Relaxed structures: Cmcm ZrGe2(010) on Cmcm ScGe2(010)

1 cell of ZrGe2(010) on 1 of ScGe2(010), with [001] along [001]; the film is strained by +1.5% and +0.4% in the plane and −0.7% along its normal. The learned potential PET-MAD placed the film on the substrate, for up to three pairs of terminations. DFT then relaxed up to 6 Å on each side of the interface, with the rest of the substrate held and the rest of the film rigid, and the same atoms of each slab alone.

The interface (16 Ge, 4 Sc and 4 Zr atoms), relaxed in r2SCAN+rVV10:
24
Lattice="3.7774 0 0 0 3.8681 0 0 0 40.96" pbc="T T F"
Sc 2.828 0.001 6.766
Ge 0.939 1.934 6.985
Ge 2.831 1.931 8.818
Sc 0.942 3.862 9.551
Ge 2.833 0 11.743
Ge 0.944 1.934 11.703
Sc 2.833 1.934 13.928
Ge 0.944 0 14.618
Ge 2.833 0 16.274
Sc 0.946 1.934 17.055
Ge 2.836 1.934 19.202
Ge 0.947 3.868 19.196
Zr 2.836 0 21.412
Ge 0.948 1.934 22.038
Ge 2.837 1.934 23.791
Zr 0.949 3.868 24.549
Ge 2.837 0 26.726
Ge 0.948 1.934 26.713
Zr 2.837 1.934 28.897
Ge 0.949 3.868 29.605
Ge 2.835 3.863 31.468
Zr 0.946 1.93 31.912
Ge 0.951 0.004 34.192
Ge 2.835 1.932 34.215

The strained slab of Cmcm ZrGe2(010) alone (8 Ge and 4 Zr atoms), relaxed in r2SCAN+rVV10:
12
Lattice="3.7774 0 0 0 3.8681 0 0 0 25.6" pbc="T T F"
Ge 0.954 1.936 6.447
Zr 2.843 0.002 6.535
Ge 2.842 1.936 8.59
Zr 0.953 0.002 9.411
Ge 2.842 0.003 11.592
Ge 0.953 1.937 11.579
Zr 2.842 1.937 13.763
Ge 0.953 0.002 14.471
Ge 2.84 3.866 16.334
Zr 0.95 1.933 16.779
Ge 0.956 0.007 19.058
Ge 2.84 1.935 19.081

The interface (16 Ge, 4 Sc and 4 Zr atoms), relaxed in r2SCAN+rVV10:
24
Lattice="3.7774 0 0 0 3.8681 0 0 0 40.96" pbc="T T F"
Ge 2.838 0.009 6.742
Ge 0.943 1.933 6.735
Sc 2.832 1.933 9.011
Ge 0.945 0 9.597
Ge 2.833 0 11.313
Sc 0.944 1.934 12.003
Ge 0.944 0 14.188
Ge 2.833 1.934 14.229
Sc 2.833 0 16.387
Ge 0.945 1.934 17.067
Ge 2.834 1.933 18.724
Sc 0.945 3.867 19.5
Ge 0.946 1.933 21.653
Ge 2.835 3.867 21.656
Zr 2.835 1.933 23.869
Ge 0.946 3.868 24.503
Ge 2.835 3.868 26.265
Zr 0.946 1.934 26.973
Ge 0.946 3.868 29.145
Ge 2.835 1.934 29.157
Zr 2.834 3.864 31.298
Ge 0.944 1.932 32.092
Zr 0.943 3.865 34.106
Ge 2.834 1.93 34.216

The strained slab of Cmcm ZrGe2(010) alone (8 Ge and 4 Zr atoms), relaxed in r2SCAN+rVV10:
12
Lattice="3.7774 0 0 0 3.8681 0 0 0 25.6" pbc="T T F"
Ge 0.947 1.933 6.282
Ge 2.837 3.868 6.572
Zr 2.837 1.933 8.822
Ge 0.949 3.867 9.269
Ge 2.837 3.867 11.13
Zr 0.948 1.933 11.838
Ge 2.837 1.933 14.023
Ge 0.948 3.867 14.01
Zr 2.836 3.864 16.163
Ge 0.947 1.931 16.957
Zr 0.946 3.865 18.971
Ge 2.837 1.93 19.081

The interface (16 Ge, 4 Sc and 4 Zr atoms), relaxed in r2SCAN+rVV10:
24
Lattice="3.7774 0 0 0 3.8681 0 0 0 40.96" pbc="T T F"
Ge 2.838 0.009 6.736
Ge 0.943 1.933 6.728
Sc 2.832 1.933 9.004
Ge 0.945 0 9.59
Ge 2.833 0 11.306
Sc 0.944 1.934 11.997
Ge 0.944 0 14.181
Ge 2.833 1.934 14.222
Sc 2.832 3.867 16.426
Ge 0.944 1.933 17.032
Ge 2.832 1.933 18.79
Sc 0.944 3.867 19.303
Zr 2.833 1.932 21.591
Ge 0.944 3.866 22.012
Ge 2.833 3.866 23.837
Zr 0.944 1.932 24.615
Ge 2.833 1.931 26.793
Ge 0.944 3.865 26.78
Zr 2.833 3.865 28.964
Ge 0.944 1.931 29.672
Ge 2.831 1.927 31.535
Zr 0.942 3.861 31.979
Ge 0.947 1.936 34.259
Ge 2.831 3.864 34.282
